Relaxed crystal structures

K4BaSrO4 (P-3m1), relaxed in r2SCAN:
{"group": "P-3m1", "cell": {"a": 3.99, "c": 14.985}, "sites": [["Ba", "1a", 0, 0, 0], ["Sr", "1b", 0, 0, 0.5], ["O", "2d", "1/3", "2/3", 0.1042], ["O", "2d", "1/3", "2/3", 0.5924], ["K", "2d", "1/3", "2/3", 0.3315], ["K", "2d", "1/3", "2/3", 0.8191]]}

K2Na2BaSrO4 (P-3m1), relaxed in r2SCAN:
{"group": "P-3m1", "cell": {"a": 3.888, "c": 14.198}, "sites": [["Ba", "1a", 0, 0, 0], ["Sr", "1b", 0, 0, 0.5], ["O", "2d", "1/3", "2/3", 0.1118], ["O", "2d", "1/3", "2/3", 0.5993], ["K", "2d", "1/3", "2/3", 0.3181], ["Na", "2d", "1/3", "2/3", 0.829]]}

Rb4BaSrTh2O8 (C2/m), relaxed in r2SCAN:
{"group": "C2/m", "cell": {"a": 13.151, "b": 7.51, "c": 6.909, "beta": 108.95}, "sites": [["Ba", "2a", 0, 0, 0], ["Sr", "2b", 0, 0.5, 0], ["Th", "4e", 0.25, 0.25, 0], ["Rb", "4h", 0, 0.2535, 0.5], ["Rb", "4i", 0.2502, 0, 0.5013], ["O", "4i", 0.8496, 0, 0.1849], ["O", "4i", 0.3539, 0, 0.1851], ["O", "8j", 0.1335, 0.2585, 0.1818]]}

Cs4BaSrTh2O8 (C2/m), relaxed in r2SCAN:
{"group": "C2/m", "cell": {"a": 13.27, "b": 7.573, "c": 7.271, "beta": 108.46}, "sites": [["Ba", "2a", 0, 0, 0], ["Sr", "2b", 0, 0.5, 0], ["Th", "4e", 0.25, 0.25, 0], ["Cs", "4h", 0, 0.252, 0.5], ["Cs", "4i", 0.2503, 0, 0.5031], ["O", "4i", 0.8474, 0, 0.1732], ["O", "4i", 0.3515, 0, 0.175], ["O", "8j", 0.1323, 0.2589, 0.1695]]}

Rb3BaSrTaO6 (C2), relaxed in r2SCAN:
{"group": "C2", "cell": {"a": 6.284, "b": 10.881, "c": 6.727, "beta": 108.11}, "sites": [["Ta", "2a", 0, 0, 0], ["Ba", "2a", 0, 0.3331, 0], ["Sr", "2a", 0, 0.6668, 0], ["Rb", "2b", 0, 0.499, 0.5], ["Rb", "2b", 0, 0.1653, 0.5], ["Rb", "2b", 0, 0.8363, 0.5], ["O", "4c", 0.2027, 0.1305, 0.1793], ["O", "4c", 0.7927, 0.0062, 0.18], ["O", "4c", 0.1843, 0.8634, 0.1789]]}

Cs3BaSrBiO6 (C2), relaxed in r2SCAN:
{"group": "C2", "cell": {"a": 6.491, "b": 11.228, "c": 7.149, "beta": 107.31}, "sites": [["Bi", "2a", 0, 0, 0], ["Ba", "2a", 0, 0.3336, 0], ["Sr", "2a", 0, 0.6666, 0], ["Cs", "2b", 0, 0.4994, 0.5], ["Cs", "2b", 0, 0.1681, 0.5], ["Cs", "2b", 0, 0.8319, 0.5], ["O", "4c", 0.2085, 0.136, 0.174], ["O", "4c", 0.7803, 0.0069, 0.1799], ["O", "4c", 0.1877, 0.8572, 0.1737]]}

Cs2Rb2BaSrTh2O8 (C2/m), relaxed in r2SCAN:
{"group": "C2/m", "cell": {"a": 13.22, "b": 7.539, "c": 7.006, "beta": 107.58}, "sites": [["Ba", "2a", 0, 0, 0], ["Sr", "2b", 0, 0.5, 0], ["Th", "4e", 0.25, 0.25, 0], ["Cs", "4h", 0, 0.2514, 0.5], ["Rb", "4i", 0.2514, 0, 0.5036], ["O", "4i", 0.846, 0, 0.1775], ["O", "4i", 0.3505, 0, 0.1782], ["O", "8j", 0.132, 0.2583, 0.18]]}

Cs2Rb2BaSrTh2O8 (P2), relaxed in r2SCAN:
{"group": "P2", "cell": {"a": 6.53, "b": 7.597, "c": 7.096, "beta": 106.87}, "sites": [["Th", "1a", 0, 0, 0], ["Th", "1c", 0.5, 0.2522, 0], ["Ba", "1a", 0, 0.5077, 0], ["Sr", "1c", 0.5, 0.7497, 0], ["Cs", "1b", 0, 0.261, 0.5], ["Rb", "1b", 0, 0.7577, 0.5], ["Cs", "1d", 0.5, -0.0015, 0.5], ["Rb", "1d", 0.5, 0.5093, 0.5], ["O", "2e", 0.7368, 0.0168, 0.1699], ["O", "2e", 0.6891, 0.478, 0.1881], ["O", "2e", 0.2397, 0.2286, 0.1694], ["O", "2e", 0.2064, 0.7829, 0.1866]]}

Cs2Rb2BaSrTh2O8 (Pma2), relaxed in r2SCAN:
{"group": "Pma2", "cell": {"a": 13.41, "b": 6.503, "c": 7.636}, "sites": [["Th", "2a", 0, 0, 0], ["Th", "2b", 0, 0.5, 0.247], ["Ba", "2a", 0, 0, 0.5051], ["Sr", "2b", 0, 0.5, 0.7481], ["Rb", "2c", 0.25, 0.8309, 0.2474], ["Cs", "2c", 0.25, 0.8167, 0.75], ["Rb", "2c", 0.25, 0.3358, -0.0004], ["Cs", "2c", 0.25, 0.3152, 0.5003], ["O", "4d", 0.0885, 0.6812, 0.0183], ["O", "4d", 0.0934, 0.6348, 0.4707], ["O", "4d", 0.0884, 0.1844, 0.223], ["O", "4d", 0.0912, 0.1548, 0.7849]]}
